Relaxed surfaces of TiNbBe4 (F-43m)

Miller indices refer to the conventional cell with roughly a = 6.5 Å. A slab's termination, or an adsorbate's site, needn't be the most stable one. Unless it was free, the lattice is the bulk crystal's, which may come from another functional.

A (111) slab (16 Be, 4 Nb and 4 Ti atoms, net moment 1.1 μB), relaxed in r2SCAN with the first 12 atoms held:
24
Lattice="4.5599 0 0 -2.28 3.949 0 0 0 28.4202" pbc="T T F"
Be 1.162 0.671 6.295
Be 3.398 0.671 6.295
Be 2.28 2.607 6.295
Nb 0 2.633 7.49
Be 2.28 1.316 8.053
Ti 0 0 8.486
Be -1.136 1.977 9.911
Be 1.136 1.977 9.911
Be 0 3.944 9.911
Nb 0 0 11.356
Be 0 2.633 11.78
Ti 2.28 1.316 12.238
Be 0 1.312 13.681
Be -1.144 3.293 13.681
Be 1.144 3.293 13.681
Nb 2.28 1.316 15.118
Be 0 0 15.547
Ti 0 2.633 16.013
Be 1.134 0.655 17.441
Be 3.426 0.655 17.441
Be 2.28 2.639 17.441
Nb 0 2.633 18.844
Be 2.28 1.316 19.239
Ti 0 0 19.721

A (111) slab with OH added as an adsorbate (48 Be, 1 H, 12 Nb, 1 O and 12 Ti atoms, net moment 2.8 μB), relaxed in r2SCAN with the first 36 atoms held:
74
Lattice="0 7.898 0 -6.8399 3.949 0 0 0 28.4202" pbc="T T F"
Ti 0 0 6.196
Ti -2.28 3.949 6.196
Ti -4.56 7.898 6.196
Be -2.28 1.316 6.678
Be -4.56 5.265 6.678
Be 0 5.265 6.678
Nb -4.56 2.633 7.074
Nb 0 2.633 7.074
Nb -2.28 6.582 7.074
Be -1.134 0.655 8.476
Be -2.28 2.64 8.476
Be -5.706 4.604 8.476
Be -3.414 4.604 8.476
Be -1.146 4.604 8.476
Be -4.56 6.589 8.476
Be 0 6.589 8.476
Be -5.694 8.553 8.476
Be -3.426 8.553 8.476
Ti -4.56 2.633 9.911
Ti 0 2.633 9.911
Ti -2.28 6.582 9.911
Be 0 0 10.37
Be -2.28 3.949 10.37
Be -4.56 7.898 10.37
Nb -2.28 1.316 10.793
Nb -4.56 5.265 10.793
Nb 0 5.265 10.793
Be 0 1.312 12.238
Be -5.704 3.293 12.238
Be -3.416 3.293 12.238
Be -1.144 3.293 12.238
Be -2.28 5.261 12.238
Be -5.696 7.242 12.238
Be -3.424 7.242 12.238
Be -1.136 7.242 12.238
Be -4.56 9.21 12.238
Ti -2.28 1.316 13.684
Ti -4.56 5.265 13.681
Ti 0 5.265 13.684
Be -0.002 2.634 14.15
Be -2.278 6.583 14.15
Be -4.56 10.528 14.15
Nb -6.831 3.954 14.557
Nb -2.289 3.954 14.557
Nb -4.56 7.888 14.557
Be -1.137 1.992 16.004
Be -4.56 3.93 16.01
Be -0.014 3.938 16.004
Be -5.716 5.933 16.01
Be -3.404 5.933 16.011
Be -1.143 5.941 16.004
Be -2.266 7.887 16.004
Be -5.683 9.866 16.004
Be -3.437 9.866 16.004
Ti -6.813 3.964 17.47
Ti -2.307 3.964 17.47
Ti -4.56 7.867 17.47
Be -4.56 5.265 17.845
Be -2.28 1.316 17.861
Be 0 5.265 17.861
Nb -0.038 2.655 18.382
Nb -2.242 6.604 18.382
Nb -4.56 10.487 18.382
Be -2.266 2.592 19.624
Be -1.098 4.616 19.624
Be -0.014 6.54 19.624
Be -5.728 8.589 19.624
Be -3.391 8.589 19.624
Be -1.183 8.565 19.624
Be -5.715 4.598 19.684
Be -3.405 4.599 19.683
Be -4.56 6.599 19.683
O -4.56 5.265 20.709
H -4.56 5.265 21.671

A (111) slab with OH added as an adsorbate (48 Be, 1 H, 12 Nb, 1 O and 12 Ti atoms, net moment 4.8 μB), relaxed in r2SCAN with the first 36 atoms held:
74
Lattice="0 7.898 0 -6.8399 3.949 0 0 0 28.4202" pbc="T T F"
Ti 0 0 6.196
Ti -2.28 3.949 6.196
Ti -4.56 7.898 6.196
Be -2.28 1.316 6.678
Be -4.56 5.265 6.678
Be 0 5.265 6.678
Nb -4.56 2.633 7.074
Nb 0 2.633 7.074
Nb -2.28 6.582 7.074
Be -1.134 0.655 8.476
Be -2.28 2.64 8.476
Be -5.706 4.604 8.476
Be -3.414 4.604 8.476
Be -1.146 4.604 8.476
Be -4.56 6.589 8.476
Be 0 6.589 8.476
Be -5.694 8.553 8.476
Be -3.426 8.553 8.476
Ti -4.56 2.633 9.911
Ti 0 2.633 9.911
Ti -2.28 6.582 9.911
Be 0 0 10.37
Be -2.28 3.949 10.37
Be -4.56 7.898 10.37
Nb -2.28 1.316 10.793
Nb -4.56 5.265 10.793
Nb 0 5.265 10.793
Be 0 1.312 12.238
Be -5.704 3.293 12.238
Be -3.416 3.293 12.238
Be -1.144 3.293 12.238
Be -2.28 5.261 12.238
Be -5.696 7.242 12.238
Be -3.424 7.242 12.238
Be -1.136 7.242 12.238
Be -4.56 9.21 12.238
Ti -2.281 1.317 13.68
Ti -4.557 5.264 13.679
Ti 0 5.266 13.68
Be -2.277 6.59 14.145
Be -4.565 10.524 14.145
Be -6.835 6.579 14.15
Nb -0.001 0.004 14.553
Nb -2.28 3.949 14.561
Nb -4.564 7.897 14.553
Be -1.113 1.979 16.024
Be -4.566 3.934 16.002
Be -5.708 5.928 16.018
Be -3.41 5.937 16.002
Be -1.153 5.946 16.006
Be -6.83 7.873 16.024
Be -2.282 7.884 16.004
Be -5.688 9.882 16.004
Be -3.445 9.873 16.006
Ti -0.002 0.024 17.434
Ti -2.258 3.937 17.359
Ti -4.581 7.889 17.433
Be -2.303 1.334 17.817
Be -0.026 5.277 17.817
Be -4.536 5.252 17.863
Nb -4.578 2.681 18.417
Nb -2.331 6.574 18.417
Nb -6.787 6.552 18.468
Be -2.259 2.619 19.548
Be -3.323 4.552 19.513
Be -1.118 4.596 19.547
Be -1.274 8.515 19.54
Be -5.731 8.694 19.54
Be -0.082 6.562 19.58
Be -3.443 8.637 19.58
Be -5.67 4.512 19.766
Be -4.461 6.604 19.767
O -5.601 5.867 20.607
H -6.301 6.271 21.136
